Relaxed point defects in Ti4SiFe7 (P-3m1)

Each is one defect in a periodic cell, named by the atoms that it adds and removes. Nearby atoms may have rearranged, and its site needn't be the most stable one. Unless it was free, the lattice is the bulk crystal's, which may come from another functional.

One Ti vacancy (Fe56Si8Ti31, net moment 91.6 μB), relaxed in r2SCAN:
95
Lattice="4.8101 8.3314 0 4.8101 -8.3314 0 0 0 -15.762" pbc="T T T"
Si 4.801 -0.005 -15.756
Si 9.609 -0.007 -15.753
Si 7.203 4.159 -15.753
Si 7.204 -4.172 -15.743
Ti 2.392 -1.396 -15.268
Ti 7.204 -1.397 -15.262
Ti 4.797 2.771 -15.262
Ti 4.8 -5.56 -15.216
Fe 3.613 -3.468 -13.783
Fe 5.975 -3.476 -13.761
Fe 4.797 -1.416 -13.781
Fe 1.208 0.697 -13.783
Fe 3.578 0.697 -13.781
Fe 6.021 0.699 -13.78
Fe 8.389 0.701 -13.776
Fe 2.383 2.747 -13.761
Fe 7.207 2.749 -13.776
Fe 5.973 4.859 -13.77
Fe 4.789 6.909 -13.77
Fe 3.597 4.854 -13.74
Fe 4.788 -5.567 -12.365
Ti 2.378 -1.404 -12.312
Ti 7.192 -1.395 -12.304
Ti 4.793 2.76 -12.304
Fe 4.801 -8.305 -11.809
Fe 2.424 -4.187 -11.809
Fe 4.809 -0.001 -11.813
Fe 7.042 -4.266 -11.728
Ti 4.775 -2.793 -11.364
Ti 2.374 1.366 -11.364
Ti 7.291 1.433 -11.343
Ti 4.763 5.527 -11.319
Fe 4.936 -6.831 -9.879
Fe 3.768 -4.807 -9.879
Fe 2.413 -2.757 -9.857
Fe 7.171 -2.793 -9.861
Fe 1.223 -0.698 -9.857
Fe 3.592 -0.703 -9.852
Fe 6.038 -0.702 -9.864
Fe 4.817 1.414 -9.864
Fe 3.572 3.441 -9.861
Fe 8.401 -0.705 -9.85
Fe 5.995 3.462 -9.85
Ti 7.251 1.409 -8.385
Ti 4.812 5.555 -8.365
Ti 4.797 -2.728 -8.344
Ti 2.441 1.353 -8.344
Si 2.43 -4.163 -7.893
Si 7.196 -4.177 -7.913
Si 0.015 0.02 -7.893
Si 4.829 0.011 -7.883
Ti 4.81 -5.554 -7.351
Ti 2.406 -1.388 -7.393
Ti 7.227 -1.377 -7.396
Ti 4.827 2.782 -7.396
Fe 3.623 -3.452 -5.895
Fe 5.999 -3.461 -5.919
Fe 4.816 -1.406 -5.907
Fe 1.227 0.698 -5.895
Fe 3.595 0.708 -5.907
Fe 6.04 0.71 -5.909
Fe 8.408 0.709 -5.911
Fe 2.408 2.76 -5.919
Fe 7.223 2.761 -5.911
Fe 3.627 4.871 -5.913
Fe 5.997 4.873 -5.911
Fe 4.813 6.922 -5.911
Ti 4.809 -5.555 -4.416
Ti 2.406 -1.388 -4.431
Ti 7.215 -1.391 -4.434
Ti 4.808 2.778 -4.434
Fe 7.213 -4.167 -3.943
Fe 4.811 0.001 -3.938
Fe 9.617 -0.003 -3.935
Fe 7.211 4.164 -3.935
Ti 4.809 -2.778 -3.444
Ti 2.404 1.388 -3.444
Ti 7.212 1.387 -3.449
Ti 4.808 5.553 -3.438
Fe 4.803 -6.923 -1.964
Fe 3.621 -4.876 -1.964
Fe 5.986 -4.876 -1.962
Fe 2.399 -2.759 -1.966
Fe 7.208 -2.762 -1.964
Fe 1.215 -0.708 -1.966
Fe 3.582 -0.709 -1.971
Fe 6.026 -0.709 -1.967
Fe 8.392 -0.709 -1.968
Fe 4.804 1.408 -1.967
Fe 3.618 3.458 -1.964
Fe 5.987 3.456 -1.968
Ti 4.801 -2.785 -0.478
Ti 2.394 1.384 -0.478
Ti 7.205 1.382 -0.481
Ti 4.796 5.546 -0.465

One Fe vacancy (Fe55Si8Ti32, net moment 86.4 μB), relaxed in r2SCAN:
95
Lattice="4.8101 8.3314 0 4.8101 -8.3314 0 0 0 -15.762" pbc="T T T"
Si 2.408 -4.164 -15.757
Si 7.212 -4.164 -15.757
Si 4.81 -0.004 -15.757
Si 0 0 -15.662
Ti 4.81 2.777 -15.283
Ti 4.81 -5.558 -15.247
Ti 2.402 -1.387 -15.247
Ti 7.218 -1.387 -15.247
Fe 3.623 -3.463 -13.782
Fe 5.997 -3.463 -13.782
Fe 4.81 -1.406 -13.782
Fe 3.581 0.702 -13.786
Fe 6.039 0.702 -13.786
Fe 2.399 2.75 -13.786
Fe 7.221 2.75 -13.786
Fe 3.628 4.879 -13.786
Fe 5.992 4.879 -13.786
Fe 1.214 0.701 -13.637
Fe 8.406 0.701 -13.637
Fe 4.81 6.929 -13.637
Ti 4.81 -5.511 -12.302
Ti 2.443 -1.41 -12.302
Ti 7.178 -1.41 -12.302
Ti 4.81 2.777 -12.336
Fe 2.405 -4.166 -11.821
Fe 4.81 0 -11.821
Fe 2.405 4.166 -11.821
Ti 4.81 -2.777 -11.307
Ti 2.443 1.41 -11.341
Ti 7.178 1.41 -11.341
Ti 4.81 5.511 -11.341
Fe 4.81 -6.929 -10.006
Fe 1.214 -0.701 -10.006
Fe 8.406 -0.701 -10.006
Fe 3.628 -4.879 -9.857
Fe 5.992 -4.879 -9.857
Fe 2.399 -2.75 -9.857
Fe 7.221 -2.75 -9.857
Fe 3.581 -0.702 -9.857
Fe 6.039 -0.702 -9.857
Fe 4.81 1.406 -9.861
Fe 3.623 3.463 -9.861
Fe 5.997 3.463 -9.861
Ti 4.81 -2.777 -8.36
Ti 2.402 1.387 -8.396
Ti 7.218 1.387 -8.396
Ti 4.81 5.558 -8.396
Si 0 0 -7.981
Si 4.81 0.004 -7.886
Si 2.408 4.164 -7.886
Si 7.212 4.164 -7.886
Ti 4.81 -5.563 -7.413
Ti 2.398 -1.384 -7.413
Ti 7.222 -1.384 -7.413
Ti 4.81 2.777 -7.408
Fe 3.625 -3.461 -5.911
Fe 5.995 -3.461 -5.911
Fe 4.81 -1.409 -5.911
Fe 1.215 0.702 -5.942
Fe 3.587 0.706 -5.913
Fe 6.033 0.706 -5.913
Fe 8.405 0.702 -5.942
Fe 2.405 2.754 -5.913
Fe 7.215 2.754 -5.913
Fe 3.628 4.872 -5.913
Fe 5.992 4.872 -5.913
Fe 4.81 6.928 -5.942
Ti 4.81 -5.56 -4.437
Ti 2.4 -1.386 -4.437
Ti 7.22 -1.386 -4.437
Ti 4.81 2.777 -4.435
Fe 2.405 -4.166 -3.94
Fe 0 0 -3.94
Fe 4.81 0 -3.94
Fe 2.405 4.166 -3.94
Ti 4.81 -2.777 -3.446
Ti 2.4 1.386 -3.444
Ti 7.22 1.386 -3.444
Ti 4.81 5.56 -3.444
Fe 3.628 -4.872 -1.968
Fe 5.992 -4.872 -1.968
Fe 2.405 -2.754 -1.968
Fe 7.215 -2.754 -1.968
Fe 3.587 -0.706 -1.968
Fe 6.033 -0.706 -1.968
Fe 4.81 1.409 -1.97
Fe 3.625 3.461 -1.97
Fe 5.995 3.461 -1.97
Fe 4.81 -6.928 -1.939
Fe 1.215 -0.702 -1.939
Fe 8.405 -0.702 -1.939
Ti 4.81 -2.777 -0.473
Ti 2.398 1.384 -0.468
Ti 7.222 1.384 -0.468
Ti 4.81 5.563 -0.468

One Si vacancy (Fe56Si7Ti32, net moment 89.2 μB), relaxed in r2SCAN:
95
Lattice="4.8101 8.3314 0 4.8101 -8.3314 0 0 0 -15.762" pbc="T T T"
Ti 4.81 -5.499 -15.286
Ti 2.453 -1.416 -15.286
Ti 7.167 -1.416 -15.286
Ti 4.81 2.777 -15.261
Fe 1.2 0.693 -13.944
Fe 8.42 0.693 -13.944
Fe 4.81 6.946 -13.944
Fe 3.626 -3.461 -13.788
Fe 5.994 -3.461 -13.788
Fe 4.81 -1.41 -13.788
Fe 3.582 0.702 -13.795
Fe 6.038 0.702 -13.795
Fe 2.399 2.751 -13.795
Fe 7.222 2.751 -13.795
Fe 3.627 4.878 -13.795
Fe 5.993 4.878 -13.795
Ti 4.81 -5.552 -12.336
Ti 2.407 -1.39 -12.336
Ti 7.213 -1.39 -12.336
Ti 4.81 2.777 -12.32
Fe 0 0 -11.925
Fe 2.406 -4.165 -11.827
Fe 7.214 -4.165 -11.827
Fe 4.81 -0.002 -11.827
Ti 4.81 -2.777 -11.332
Ti 2.402 1.387 -11.346
Ti 7.218 1.387 -11.346
Ti 4.81 5.558 -11.346
Fe 4.81 -6.927 -9.886
Fe 3.627 -4.872 -9.861
Fe 5.993 -4.872 -9.861
Fe 2.404 -2.754 -9.861
Fe 7.216 -2.754 -9.861
Fe 1.216 -0.702 -9.886
Fe 3.587 -0.705 -9.861
Fe 6.033 -0.705 -9.861
Fe 8.404 -0.702 -9.886
Fe 4.81 1.41 -9.86
Fe 3.626 3.461 -9.86
Fe 5.994 3.461 -9.86
Ti 4.81 -2.777 -8.366
Ti 2.401 1.386 -8.369
Ti 7.22 1.386 -8.369
Ti 4.81 5.559 -8.369
Si 2.405 -4.166 -7.881
Si 0 0 -7.881
Si 4.81 0 -7.881
Si 2.405 4.166 -7.881
Ti 4.81 -5.559 -7.393
Ti 2.401 -1.386 -7.393
Ti 7.22 -1.386 -7.393
Ti 4.81 2.777 -7.396
Fe 3.626 -3.461 -5.902
Fe 5.994 -3.461 -5.902
Fe 4.81 -1.41 -5.902
Fe 1.216 0.702 -5.876
Fe 3.587 0.705 -5.901
Fe 6.033 0.705 -5.901
Fe 8.404 0.702 -5.876
Fe 2.404 2.754 -5.901
Fe 7.216 2.754 -5.901
Fe 3.627 4.872 -5.901
Fe 5.993 4.872 -5.901
Fe 4.81 6.927 -5.876
Ti 4.81 -5.558 -4.416
Ti 2.402 -1.387 -4.416
Ti 7.218 -1.387 -4.416
Ti 4.81 2.777 -4.43
Fe 4.81 0.002 -3.935
Fe 2.406 4.165 -3.935
Fe 7.214 4.165 -3.935
Fe 0 0 -3.837
Ti 4.81 -2.777 -3.442
Ti 2.407 1.39 -3.426
Ti 7.213 1.39 -3.426
Ti 4.81 5.552 -3.426
Fe 3.627 -4.878 -1.967
Fe 5.993 -4.878 -1.967
Fe 2.399 -2.751 -1.967
Fe 7.222 -2.751 -1.967
Fe 3.582 -0.702 -1.967
Fe 6.038 -0.702 -1.967
Fe 4.81 1.41 -1.974
Fe 3.626 3.461 -1.974
Fe 5.994 3.461 -1.974
Fe 4.81 -6.946 -1.818
Fe 1.2 -0.693 -1.818
Fe 8.42 -0.693 -1.818
Ti 4.81 -2.777 -0.501
Ti 2.453 1.416 -0.476
Ti 7.167 1.416 -0.476
Ti 4.81 5.499 -0.476
Si 2.405 -4.166 0
Si 4.81 0 0
Si 2.405 4.166 0
